Relaxed structures from a DFT study of H2O adsorbed on bare α-quartz SiO2(0001), closed by siloxane bridges

They can include metastable forms and reference structures, such as a clean host or a free molecule. Learned potentials proposed many of the starting structures, and made any amorphous part.

A slab (H16O78Si35), relaxed in r2SCAN+rVV10 with the first 56 atoms held:
129
Lattice="12.8783 0 0 -6.4392 11.153 0 0 0 25" pbc="T T F"
O 4.898 0.035 5
H 0.004 0.703 5.009
O 0.299 1.628 5
H 8.283 2.296 5.009
O 8.578 3.221 5
H 3.683 3.89 5.009
O 3.978 4.815 5
H -0.916 5.483 5.009
O -0.621 6.408 5
H 7.363 7.076 5.009
O 7.658 8.001 5
H 2.764 8.669 5.009
O 3.058 9.595 5
H -1.836 10.263 5.009
H 6.634 0.006 5.192
H 2.035 1.599 5.192
H 10.314 3.192 5.192
H 5.714 4.786 5.192
H 1.115 6.379 5.192
H -3.485 7.972 5.192
H 4.794 9.565 5.192
O 7.541 0.274 5.441
O 2.942 1.867 5.441
O -1.658 3.46 5.441
O 6.621 5.053 5.441
O 2.022 6.647 5.441
O -2.578 8.24 5.441
O 5.701 9.833 5.441
Si 4.106 0.968 6.098
Si -0.493 2.562 6.098
Si 7.786 4.155 6.098
Si 3.187 5.748 6.098
Si -1.413 7.341 6.098
Si 6.866 8.935 6.098
Si 2.267 10.528 6.098
O 9.677 0.513 6.697
O 5.077 2.107 6.697
O 0.478 3.7 6.697
O 8.757 5.293 6.697
O 4.157 6.887 6.697
O -0.442 8.48 6.697
O -5.042 10.073 6.697
O -0.869 1.538 7.291
O 7.41 3.131 7.291
O 2.81 4.724 7.291
O -1.789 6.317 7.291
O 6.49 7.911 7.291
O 1.891 9.504 7.291
O -2.709 11.097 7.291
Si 10.744 0.739 7.89
Si 6.144 2.333 7.89
Si 1.545 3.926 7.89
Si -3.054 5.519 7.89
Si 5.224 7.113 7.89
Si 0.625 8.706 7.89
Si -3.974 10.299 7.89
O 6.543 0.881 8.459
O 1.946 2.474 8.458
O 10.222 4.066 8.456
O 5.623 5.66 8.456
O 1.032 7.255 8.454
O -3.576 8.846 8.457
O 4.707 10.441 8.458
O 10.145 1.572 9.13
O 5.554 3.168 9.134
O 0.954 4.762 9.133
O -3.644 6.354 9.134
O 4.637 7.948 9.135
O 0.034 9.54 9.134
O -4.564 11.134 9.134
Si 1.864 1.481 9.718
Si 10.135 3.071 9.716
Si 5.542 4.668 9.718
Si 0.944 6.263 9.716
Si -3.658 7.855 9.719
Si 4.625 9.449 9.72
Si 0.023 11.04 9.72
O 7.705 0.241 10.69
O 0.555 1.588 10.672
O 3.108 1.837 10.688
O 8.823 3.18 10.666
O -1.498 3.416 10.685
O 4.228 4.77 10.668
O 6.783 5.026 10.69
O -0.37 6.381 10.66
O 2.189 6.611 10.689
O 7.908 7.958 10.669
O -2.416 8.214 10.689
O 3.313 9.552 10.67
O 5.868 9.806 10.691
O -1.29 11.145 10.67
Si 7.834 0.319 12.305
Si 0.507 1.434 12.296
Si 3.237 1.91 12.301
Si 8.787 3.029 12.292
Si -1.367 3.504 12.3
Si 4.187 4.621 12.291
Si 6.911 5.099 12.305
Si -0.412 6.216 12.286
Si 2.31 6.692 12.305
Si 7.867 7.807 12.294
Si -2.287 8.282 12.305
Si 3.269 9.398 12.295
Si 5.994 9.88 12.306
Si -1.33 10.989 12.295
O 8.863 1.478 12.707
O 4.261 3.07 12.713
O -0.321 4.658 12.669
O 7.941 6.256 12.71
O 3.345 7.845 12.707
O -1.256 9.438 12.71
O -5.851 11.037 12.711
O -1.762 6.862 12.847
O 3.761 0.495 12.855
O 6.379 0.596 12.935
O -0.838 2.09 12.856
O 1.782 2.198 12.936
O 7.439 3.683 12.854
O 10.058 3.791 12.927
O 2.836 5.27 12.855
O 5.455 5.379 12.934
O 0.856 6.975 12.928
O 6.521 8.463 12.856
O -3.74 8.564 12.935
O 1.923 10.056 12.856
O 4.54 10.157 12.936
H 1.257 4.004 14.47
O 0.816 4.204 15.302
H 1.399 3.846 15.975

A slab (H16O78Si35), relaxed in r2SCAN+rVV10 with the first 56 atoms held:
129
Lattice="12.8783 0 0 -6.4392 11.153 0 0 0 25" pbc="T T F"
O 4.898 0.035 5
H 0.004 0.703 5.009
O 0.299 1.628 5
H 8.283 2.296 5.009
O 8.578 3.221 5
H 3.683 3.89 5.009
O 3.978 4.815 5
H -0.916 5.483 5.009
O -0.621 6.408 5
H 7.363 7.076 5.009
O 7.658 8.001 5
H 2.764 8.669 5.009
O 3.058 9.595 5
H -1.836 10.263 5.009
H 6.634 0.006 5.192
H 2.035 1.599 5.192
H 10.314 3.192 5.192
H 5.714 4.786 5.192
H 1.115 6.379 5.192
H -3.485 7.972 5.192
H 4.794 9.565 5.192
O 7.541 0.274 5.441
O 2.942 1.867 5.441
O -1.658 3.46 5.441
O 6.621 5.053 5.441
O 2.022 6.647 5.441
O -2.578 8.24 5.441
O 5.701 9.833 5.441
Si 4.106 0.968 6.098
Si -0.493 2.562 6.098
Si 7.786 4.155 6.098
Si 3.187 5.748 6.098
Si -1.413 7.341 6.098
Si 6.866 8.935 6.098
Si 2.267 10.528 6.098
O 9.677 0.513 6.697
O 5.077 2.107 6.697
O 0.478 3.7 6.697
O 8.757 5.293 6.697
O 4.157 6.887 6.697
O -0.442 8.48 6.697
O -5.042 10.073 6.697
O -0.869 1.538 7.291
O 7.41 3.131 7.291
O 2.81 4.724 7.291
O -1.789 6.317 7.291
O 6.49 7.911 7.291
O 1.891 9.504 7.291
O -2.709 11.097 7.291
Si 10.744 0.739 7.89
Si 6.144 2.333 7.89
Si 1.545 3.926 7.89
Si -3.054 5.519 7.89
Si 5.224 7.113 7.89
Si 0.625 8.706 7.89
Si -3.974 10.299 7.89
O 6.544 0.88 8.456
O 1.944 2.474 8.457
O 10.224 4.066 8.456
O 5.627 5.66 8.454
O 1.025 7.254 8.458
O -3.574 8.847 8.457
O 4.704 10.44 8.458
O 10.153 1.574 9.134
O 5.554 3.168 9.135
O 0.954 4.761 9.133
O -3.644 6.354 9.134
O 4.634 7.947 9.134
O 0.033 9.541 9.133
O -4.566 11.134 9.133
Si 1.86 1.481 9.719
Si 10.141 3.075 9.718
Si 5.542 4.669 9.716
Si 0.942 6.261 9.719
Si -3.656 7.854 9.719
Si 4.622 9.447 9.72
Si 0.022 11.041 9.716
O 7.706 0.242 10.685
O 0.547 1.586 10.668
O 3.103 1.835 10.689
O 8.828 3.18 10.668
O -1.495 3.431 10.69
O 4.231 4.781 10.666
O 6.786 5.023 10.688
O -0.37 6.367 10.669
O 2.186 6.615 10.689
O 7.91 7.958 10.669
O -2.413 8.21 10.689
O 3.309 9.551 10.669
O 5.865 9.801 10.69
O -1.291 11.147 10.665
Si 7.834 0.316 12.3
Si 0.506 1.434 12.294
Si 3.23 1.91 12.305
Si 8.789 3.026 12.292
Si -1.367 3.506 12.305
Si 4.187 4.619 12.289
Si 6.913 5.1 12.301
Si -0.412 6.213 12.294
Si 2.312 6.69 12.305
Si 7.869 7.808 12.294
Si -2.285 8.286 12.305
Si 3.267 9.398 12.294
Si 5.991 9.878 12.306
Si -1.336 10.993 12.29
O 8.862 1.475 12.706
O 4.271 3.065 12.693
O -0.336 4.662 12.707
O 7.943 6.255 12.708
O 3.344 7.846 12.708
O -1.25 9.443 12.703
O -5.856 11.036 12.707
O 3.759 0.494 12.852
O 6.376 0.61 12.922
O -0.841 2.089 12.854
O 1.777 2.195 12.932
O 7.437 3.679 12.854
O 10.056 3.787 12.933
O 2.841 5.273 12.853
O 5.46 5.369 12.939
O -1.758 6.869 12.855
O 0.859 6.971 12.935
O 6.521 8.462 12.855
O -3.739 8.566 12.934
O 1.917 10.053 12.851
O 4.537 10.157 12.934
H 6.055 2.207 14.454
O 5.874 2.272 15.396
H 5.964 3.208 15.592

A slab (H16O78Si35), relaxed in r2SCAN+rVV10 with the first 56 atoms held:
129
Lattice="12.8783 0 0 -6.4392 11.153 0 0 0 25" pbc="T T F"
O 4.898 0.035 5
H 0.004 0.703 5.009
O 0.299 1.628 5
H 8.283 2.296 5.009
O 8.578 3.221 5
H 3.683 3.89 5.009
O 3.978 4.815 5
H -0.916 5.483 5.009
O -0.621 6.408 5
H 7.363 7.076 5.009
O 7.658 8.001 5
H 2.764 8.669 5.009
O 3.058 9.595 5
H -1.836 10.263 5.009
H 6.634 0.006 5.192
H 2.035 1.599 5.192
H 10.314 3.192 5.192
H 5.714 4.786 5.192
H 1.115 6.379 5.192
H -3.485 7.972 5.192
H 4.794 9.565 5.192
O 7.541 0.274 5.441
O 2.942 1.867 5.441
O -1.658 3.46 5.441
O 6.621 5.053 5.441
O 2.022 6.647 5.441
O -2.578 8.24 5.441
O 5.701 9.833 5.441
Si 4.106 0.968 6.098
Si -0.493 2.562 6.098
Si 7.786 4.155 6.098
Si 3.187 5.748 6.098
Si -1.413 7.341 6.098
Si 6.866 8.935 6.098
Si 2.267 10.528 6.098
O 9.677 0.513 6.697
O 5.077 2.107 6.697
O 0.478 3.7 6.697
O 8.757 5.293 6.697
O 4.157 6.887 6.697
O -0.442 8.48 6.697
O -5.042 10.073 6.697
O -0.869 1.538 7.291
O 7.41 3.131 7.291
O 2.81 4.724 7.291
O -1.789 6.317 7.291
O 6.49 7.911 7.291
O 1.891 9.504 7.291
O -2.709 11.097 7.291
Si 10.744 0.739 7.89
Si 6.144 2.333 7.89
Si 1.545 3.926 7.89
Si -3.054 5.519 7.89
Si 5.224 7.113 7.89
Si 0.625 8.706 7.89
Si -3.974 10.299 7.89
O 6.548 0.88 8.454
O 1.944 2.474 8.457
O 10.225 4.067 8.457
O 5.622 5.66 8.457
O 1.026 7.254 8.456
O -3.575 8.846 8.457
O 4.704 10.44 8.457
O 10.154 1.574 9.134
O 5.554 3.167 9.134
O 0.955 4.761 9.134
O -3.648 6.353 9.132
O 4.634 7.948 9.134
O 0.035 9.541 9.134
O -4.564 11.134 9.133
Si 1.862 1.481 9.719
Si 10.142 3.075 9.719
Si 5.541 4.668 9.719
Si 0.942 6.261 9.717
Si -3.661 7.853 9.718
Si 4.622 9.448 9.719
Si 0.024 11.043 9.715
O 5.152 0.003 10.664
O 7.707 0.243 10.687
O 0.55 1.586 10.669
O 3.105 1.836 10.689
O 8.83 3.18 10.668
O -1.493 3.429 10.689
O 4.228 4.772 10.668
O 6.784 5.022 10.689
O -0.369 6.368 10.667
O 2.185 6.617 10.689
O 7.905 7.96 10.667
O -2.417 8.204 10.688
O 3.309 9.552 10.67
O 5.864 9.805 10.69
Si 7.833 0.32 12.3
Si 0.509 1.433 12.294
Si 3.232 1.91 12.304
Si 8.788 3.029 12.293
Si -1.365 3.504 12.304
Si 4.187 4.618 12.293
Si 6.911 5.099 12.305
Si -0.417 6.211 12.29
Si 2.316 6.69 12.302
Si 7.865 7.807 12.293
Si -2.29 8.283 12.304
Si 3.27 9.399 12.295
Si 5.992 9.879 12.306
Si -1.332 10.992 12.288
O 8.863 1.476 12.707
O 4.265 3.066 12.707
O -0.331 4.661 12.703
O 7.943 6.255 12.705
O 3.341 7.849 12.711
O -1.248 9.438 12.687
O -5.854 11.034 12.708
O 3.762 0.492 12.852
O 6.38 0.589 12.938
O -0.839 2.088 12.855
O 1.779 2.191 12.934
O 7.44 3.682 12.854
O 10.059 3.786 12.933
O 2.837 5.272 12.851
O 5.456 5.378 12.933
O -1.76 6.867 12.853
O 0.857 6.979 12.929
O 6.517 8.461 12.853
O -3.743 8.568 12.931
O 1.919 10.054 12.854
O 4.538 10.16 12.935
H 0.508 8.427 14.494
O 0.314 8.697 15.396
H 0.431 9.649 15.386

A slab (H16O78Si35), relaxed in r2SCAN+rVV10 with the first 56 atoms held:
129
Lattice="12.8783 0 0 -6.4392 11.153 0 0 0 25" pbc="T T F"
O 4.898 0.035 5
H 0.004 0.703 5.009
O 0.299 1.628 5
H 8.283 2.296 5.009
O 8.578 3.221 5
H 3.683 3.89 5.009
O 3.978 4.815 5
H -0.916 5.483 5.009
O -0.621 6.408 5
H 7.363 7.076 5.009
O 7.658 8.001 5
H 2.764 8.669 5.009
O 3.058 9.595 5
H -1.836 10.263 5.009
H 6.634 0.006 5.192
H 2.035 1.599 5.192
H 10.314 3.192 5.192
H 5.714 4.786 5.192
H 1.115 6.379 5.192
H -3.485 7.972 5.192
H 4.794 9.565 5.192
O 7.541 0.274 5.441
O 2.942 1.867 5.441
O -1.658 3.46 5.441
O 6.621 5.053 5.441
O 2.022 6.647 5.441
O -2.578 8.24 5.441
O 5.701 9.833 5.441
Si 4.106 0.968 6.098
Si -0.493 2.562 6.098
Si 7.786 4.155 6.098
Si 3.187 5.748 6.098
Si -1.413 7.341 6.098
Si 6.866 8.935 6.098
Si 2.267 10.528 6.098
O 9.677 0.513 6.697
O 5.077 2.107 6.697
O 0.478 3.7 6.697
O 8.757 5.293 6.697
O 4.157 6.887 6.697
O -0.442 8.48 6.697
O -5.042 10.073 6.697
O -0.869 1.538 7.291
O 7.41 3.131 7.291
O 2.81 4.724 7.291
O -1.789 6.317 7.291
O 6.49 7.911 7.291
O 1.891 9.504 7.291
O -2.709 11.097 7.291
Si 10.744 0.739 7.89
Si 6.144 2.333 7.89
Si 1.545 3.926 7.89
Si -3.054 5.519 7.89
Si 5.224 7.113 7.89
Si 0.625 8.706 7.89
Si -3.974 10.299 7.89
O 6.543 0.881 8.458
O 1.945 2.473 8.456
O 10.223 4.066 8.457
O 5.624 5.66 8.455
O 1.024 7.253 8.454
O -3.575 8.847 8.457
O 4.706 10.441 8.458
O 10.149 1.573 9.132
O 5.554 3.168 9.134
O 0.956 4.761 9.135
O -3.644 6.354 9.134
O 4.636 7.948 9.135
O 0.035 9.541 9.134
O -4.565 11.134 9.134
Si 1.862 1.481 9.717
Si 10.137 3.072 9.717
Si 5.542 4.669 9.717
Si 0.942 6.263 9.718
Si -3.657 7.854 9.719
Si 4.623 9.448 9.72
Si 0.022 11.041 9.72
O 7.705 0.242 10.69
O 0.55 1.589 10.668
O 3.104 1.836 10.689
O 8.826 3.181 10.667
O -1.496 3.42 10.688
O 4.229 4.772 10.665
O 6.785 5.025 10.689
O -0.371 6.368 10.666
O 2.186 6.621 10.687
O 7.909 7.959 10.669
O -2.414 8.21 10.689
O 3.312 9.554 10.67
O 5.867 9.805 10.69
O -1.29 11.146 10.67
Si 7.832 0.318 12.305
Si 0.506 1.433 12.29
Si 3.237 1.91 12.303
Si 8.784 3.028 12.293
Si -1.369 3.506 12.301
Si 4.186 4.621 12.29
Si 6.909 5.1 12.305
Si -0.411 6.215 12.292
Si 2.31 6.694 12.303
Si 7.867 7.806 12.294
Si -2.287 8.282 12.305
Si 3.269 9.398 12.295
Si 5.993 9.878 12.305
Si -1.331 10.99 12.295
O 8.862 1.477 12.707
O 4.262 3.07 12.708
O -0.328 4.658 12.692
O 7.942 6.255 12.708
O 3.347 7.846 12.706
O -1.256 9.439 12.709
O -5.854 11.037 12.708
O 2.829 5.267 12.84
O 3.759 0.494 12.855
O 6.377 0.596 12.935
O -0.834 2.094 12.861
O 1.779 2.196 12.935
O 7.437 3.683 12.854
O 10.057 3.787 12.931
O 5.454 5.382 12.931
O -1.762 6.863 12.851
O 0.857 6.976 12.93
O 6.521 8.463 12.856
O -3.741 8.564 12.934
O 1.922 10.055 12.855
O 4.54 10.158 12.935
H 1.513 4.016 14.445
O 1.431 4.29 15.364
H 1.171 3.491 15.828
